Relaxed structures: Fm-3m Rb2Te(111) on I4/mmm SrO2(001)

5 cells of Rb2Te(111) on 12 of SrO2(001), with [1-21] along [110]; the film is strained by −0.1% and −3.9% in the plane and +1.8% along its normal. The learned potential PET-MAD placed the film on the substrate, for up to three pairs of terminations. DFT then relaxed up to 6 Å on each side of the interface, with the rest of the substrate held and the rest of the film rigid, and the same atoms of each slab alone.

The interface (144 O, 40 Rb, 72 Sr and 20 Te atoms), relaxed in r2SCAN+rVV10:
276
Lattice="7.0633 7.0633 0 -14.1266 7.0633 0 0 0 51.2" pbc="T T F"
O -3.535 3.525 6.52
O -0.004 3.525 6.52
O -10.599 7.056 6.52
O -7.067 7.056 6.52
O -3.535 7.056 6.52
O -0.004 7.056 6.52
O 3.528 7.056 6.52
O -10.599 10.588 6.52
O -7.067 10.588 6.52
O -3.535 10.588 6.52
O -0.004 10.588 6.52
O -7.067 14.12 6.52
Sr -1.77 1.759 7.318
Sr -8.833 5.291 7.318
Sr -5.301 5.291 7.318
Sr -1.77 5.291 7.318
Sr 1.762 5.291 7.318
Sr -12.365 8.822 7.318
Sr -8.833 8.822 7.318
Sr -5.301 8.822 7.318
Sr -1.77 8.822 7.318
Sr 1.762 8.822 7.318
Sr -8.833 12.354 7.318
Sr -5.301 12.354 7.318
O -3.535 3.525 8.028
O -0.003 3.525 8.028
O -10.598 7.057 8.028
O -7.066 7.057 8.028
O -3.535 7.057 8.028
O -0.003 7.057 8.028
O 3.528 7.057 8.028
O -10.598 10.588 8.028
O -7.066 10.588 8.028
O -3.535 10.588 8.028
O -0.003 10.588 8.028
O -7.066 14.12 8.028
O -1.775 1.771 9.872
O 1.756 1.771 9.872
O -8.839 5.303 9.872
O -5.307 5.303 9.872
O -1.775 5.303 9.872
O 1.756 5.303 9.872
O 5.288 5.303 9.872
O -8.839 8.835 9.872
O -5.307 8.835 9.872
O -1.775 8.835 9.872
O 1.756 8.835 9.872
O -5.307 12.366 9.872
Sr -3.536 3.532 10.623
Sr -0.005 3.532 10.623
Sr 3.527 3.532 10.623
Sr -10.6 7.064 10.623
Sr -7.068 7.064 10.623
Sr -3.536 7.064 10.623
Sr -0.005 7.064 10.623
Sr 3.527 7.064 10.623
Sr 7.059 7.064 10.623
Sr -7.068 10.595 10.623
Sr -3.536 10.595 10.623
Sr -0.005 10.595 10.623
O -1.766 1.766 11.363
O 1.766 1.766 11.363
O -8.829 5.297 11.363
O -5.297 5.298 11.363
O -1.766 5.298 11.363
O 1.766 5.297 11.363
O 5.298 5.298 11.363
O -8.829 8.829 11.363
O -5.297 8.829 11.363
O -1.766 8.829 11.363
O 1.766 8.829 11.363
O -5.297 12.361 11.363
O 0 0 13.185
O -7.063 3.532 13.185
O -3.532 3.532 13.185
O 0 3.532 13.185
O 3.532 3.532 13.185
O -10.595 7.063 13.185
O -7.063 7.063 13.185
O -3.532 7.063 13.185
O 0 7.063 13.185
O 3.532 7.063 13.185
O -7.063 10.595 13.185
O -3.532 10.595 13.185
Sr -1.766 1.766 13.934
Sr 1.766 1.766 13.934
Sr -8.829 5.297 13.934
Sr -5.297 5.298 13.934
Sr -1.766 5.298 13.934
Sr 1.766 5.297 13.934
Sr 5.298 5.298 13.934
Sr -8.829 8.829 13.934
Sr -5.297 8.829 13.934
Sr -1.766 8.829 13.934
Sr 1.766 8.829 13.934
Sr -5.297 12.361 13.934
O 0 0 14.683
O -7.063 3.532 14.683
O -3.532 3.532 14.683
O 0 3.532 14.683
O 3.532 3.532 14.683
O -10.595 7.063 14.683
O -7.063 7.063 14.683
O -3.532 7.063 14.683
O 0 7.063 14.683
O 3.532 7.063 14.683
O -7.063 10.595 14.683
O -3.532 10.595 14.683
O -1.766 1.766 16.505
O 1.766 1.766 16.505
O -8.829 5.297 16.505
O -5.297 5.298 16.505
O -1.766 5.298 16.505
O 1.766 5.297 16.505
O 5.298 5.298 16.505
O -8.829 8.829 16.505
O -5.297 8.829 16.505
O -1.766 8.829 16.505
O 1.766 8.829 16.505
O -5.297 12.361 16.505
Sr 0 0 17.254
Sr -7.063 3.532 17.254
Sr -3.532 3.532 17.254
Sr 0 3.532 17.254
Sr 3.532 3.532 17.254
Sr -10.595 7.063 17.254
Sr -7.063 7.063 17.254
Sr -3.532 7.063 17.254
Sr 0 7.063 17.254
Sr 3.532 7.063 17.254
Sr -7.063 10.595 17.254
Sr -3.532 10.595 17.254
O -1.766 1.766 18.003
O 1.766 1.766 18.003
O -8.829 5.297 18.003
O -5.297 5.298 18.003
O -1.766 5.298 18.003
O 1.766 5.297 18.003
O 5.298 5.298 18.003
O -8.829 8.829 18.003
O -5.297 8.829 18.003
O -1.766 8.829 18.003
O 1.766 8.829 18.003
O -5.297 12.361 18.003
O 0 0 19.825
O -7.063 3.532 19.825
O -3.532 3.532 19.825
O 0 3.532 19.825
O 3.532 3.532 19.825
O -10.595 7.063 19.825
O -7.063 7.063 19.825
O -3.532 7.063 19.825
O 0 7.063 19.825
O 3.532 7.063 19.825
O -7.063 10.595 19.825
O -3.532 10.595 19.825
Sr -1.759 1.763 20.577
Sr -8.845 5.279 20.569
Sr -5.291 5.303 20.552
Sr -1.759 5.304 20.577
Sr 1.765 5.302 20.577
Sr -12.368 8.819 20.566
Sr -8.822 8.834 20.552
Sr -5.28 8.844 20.592
Sr -1.774 8.83 20.611
Sr 1.758 8.819 20.566
Sr -8.82 12.365 20.578
Sr -5.294 12.35 20.61
O -3.529 3.523 21.31
O 0.009 3.533 21.31
O 3.528 3.529 21.311
O -10.594 7.064 21.304
O -7.061 7.061 21.305
O -3.522 7.064 21.315
O -0.001 7.061 21.322
O 3.537 7.066 21.31
O -7.058 10.599 21.315
O -3.53 10.592 21.326
O 0.006 10.591 21.305
O -7.061 14.121 21.322
O -5.292 5.33 23.08
O -8.797 8.835 23.081
O -1.779 1.802 23.151
O -8.87 5.257 23.158
O -1.752 5.3 23.185
O 1.801 5.285 23.153
O 5.298 5.311 23.184
O -12.377 8.793 23.166
O -1.762 8.814 23.243
O 1.729 8.812 23.165
O -5.261 8.866 23.218
O -5.318 12.37 23.242
Sr -7.068 3.557 23.742
Sr -10.569 7.058 23.742
Sr -3.578 3.546 23.826
Sr 0.03 3.522 23.804
Sr -7.079 7.047 23.766
Sr 3.523 7.094 23.802
Sr -10.58 10.549 23.828
Sr -3.524 7.057 23.869
Sr -7.07 10.602 23.868
Sr -0.039 0.026 24.04
Sr 0.027 7.023 24.041
Sr -3.531 10.595 24.297
O -5.315 5.307 24.591
O -8.817 8.809 24.592
O -1.793 1.824 24.659
O -1.772 5.239 24.684
O -8.798 5.325 24.66
O 1.826 5.268 24.66
O 5.242 5.289 24.683
O -12.326 8.803 24.67
O -5.353 8.771 24.71
O -1.697 8.832 24.745
O 1.744 8.861 24.67
O -5.292 12.426 24.744
Rb -1.765 3.894 27.195
Rb 3.883 5.307 27.192
Rb -11.644 6.818 27.177
Rb -0.254 9.556 27.177
Rb -6.019 8.118 27.286
Te -3.587 10.548 28.118
Te -0.772 0.615 28.266
Te 0.606 6.302 28.267
Te -4.99 4.872 28.373
Te -9.265 9.146 28.373
Rb 1.571 3.031 29.611
Rb -8.305 5.831 29.595
Rb -2.631 7.284 29.59
Rb 3.021 8.644 29.612
Rb -6.852 11.505 29.59
Rb -0.809 0.609 32.006
Rb -5.047 4.847 32.006
Rb 0.604 6.26 32.006
Rb -9.285 9.085 32.006
Rb -3.634 10.498 32.006
Te 1.564 2.986 33.285
Te -8.325 5.811 33.285
Te -2.674 7.224 33.285
Te 2.977 8.637 33.285
Te -6.912 11.462 33.285
Rb -1.711 3.947 34.57
Rb 3.94 5.359 34.57
Rb -11.6 6.772 34.57
Rb -5.949 8.185 34.57
Rb -0.298 9.597 34.57
Rb 1.545 2.963 36.995
Rb -8.343 5.789 36.995
Rb -2.693 7.202 36.995
Rb 2.958 8.614 36.995
Rb -6.931 11.44 36.995
Te -1.732 3.928 38.274
Te 3.918 5.34 38.274
Te -11.621 6.753 38.274
Te -5.97 8.166 38.274
Te -0.32 9.578 38.274
Rb -0.769 0.65 39.559
Rb -5.007 4.888 39.559
Rb 0.644 6.301 39.559
Rb -9.245 9.127 39.559
Rb -3.594 10.539 39.559
Rb -1.752 3.904 41.958
Rb 3.899 5.316 41.958
Rb -11.64 6.729 41.958
Rb -5.99 8.142 41.958
Rb -0.339 9.554 41.958
Te -0.795 0.627 43.281
Te -5.033 4.865 43.281
Te 0.618 6.278 43.281
Te -9.271 9.103 43.281
Te -3.62 10.516 43.281
Rb 1.578 2.997 44.543
Rb -8.31 5.822 44.543
Rb -2.66 7.235 44.543
Rb 2.991 8.648 44.543
Rb -6.898 11.473 44.543

The strained slab of Fm-3m Rb2Te(111) alone (40 Rb and 20 Te atoms), relaxed in r2SCAN+rVV10:
60
Lattice="7.0633 7.0633 0 -14.1266 7.0633 0 0 0 30.72" pbc="T T F"
Rb -1.742 3.922 6.598
Rb 3.905 5.335 6.601
Rb -11.63 6.743 6.591
Rb -5.981 8.161 6.608
Rb -0.337 9.575 6.592
Te -0.783 0.644 7.871
Te -5.023 4.882 7.859
Te 0.629 6.296 7.87
Te -9.261 9.115 7.861
Te -3.608 10.534 7.884
Rb 1.593 3.014 9.197
Rb -8.291 5.843 9.197
Rb -2.647 7.254 9.196
Rb 3.005 8.664 9.197
Rb -6.881 11.489 9.195
Rb -0.813 0.599 11.591
Rb -5.051 4.837 11.591
Rb 0.599 6.25 11.591
Rb -9.289 9.075 11.591
Rb -3.639 10.488 11.591
Te 1.56 2.976 12.87
Te -8.329 5.801 12.87
Te -2.678 7.214 12.87
Te 2.972 8.627 12.87
Te -6.916 11.452 12.87
Rb -1.715 3.937 14.155
Rb 3.936 5.349 14.155
Rb -11.604 6.762 14.155
Rb -5.953 8.175 14.155
Rb -0.302 9.588 14.155
Rb 1.541 2.954 16.58
Rb -8.347 5.779 16.58
Rb -2.697 7.192 16.58
Rb 2.954 8.604 16.58
Rb -6.935 11.43 16.58
Te -1.736 3.918 17.859
Te 3.914 5.33 17.859
Te -11.625 6.743 17.859
Te -5.974 8.156 17.859
Te -0.324 9.569 17.859
Rb -0.773 0.641 19.144
Rb -5.011 4.879 19.144
Rb 0.639 6.291 19.144
Rb -9.249 9.117 19.144
Rb -3.599 10.529 19.144
Rb -1.756 3.894 21.543
Rb 3.895 5.306 21.543
Rb -11.645 6.719 21.543
Rb -5.994 8.132 21.543
Rb -0.343 9.544 21.543
Te -0.799 0.618 22.866
Te -5.037 4.856 22.866
Te 0.614 6.268 22.866
Te -9.275 9.094 22.866
Te -3.624 10.506 22.866
Rb 1.574 2.987 24.128
Rb -8.315 5.813 24.128
Rb -2.664 7.225 24.128
Rb 2.987 8.638 24.128
Rb -6.902 11.463 24.128
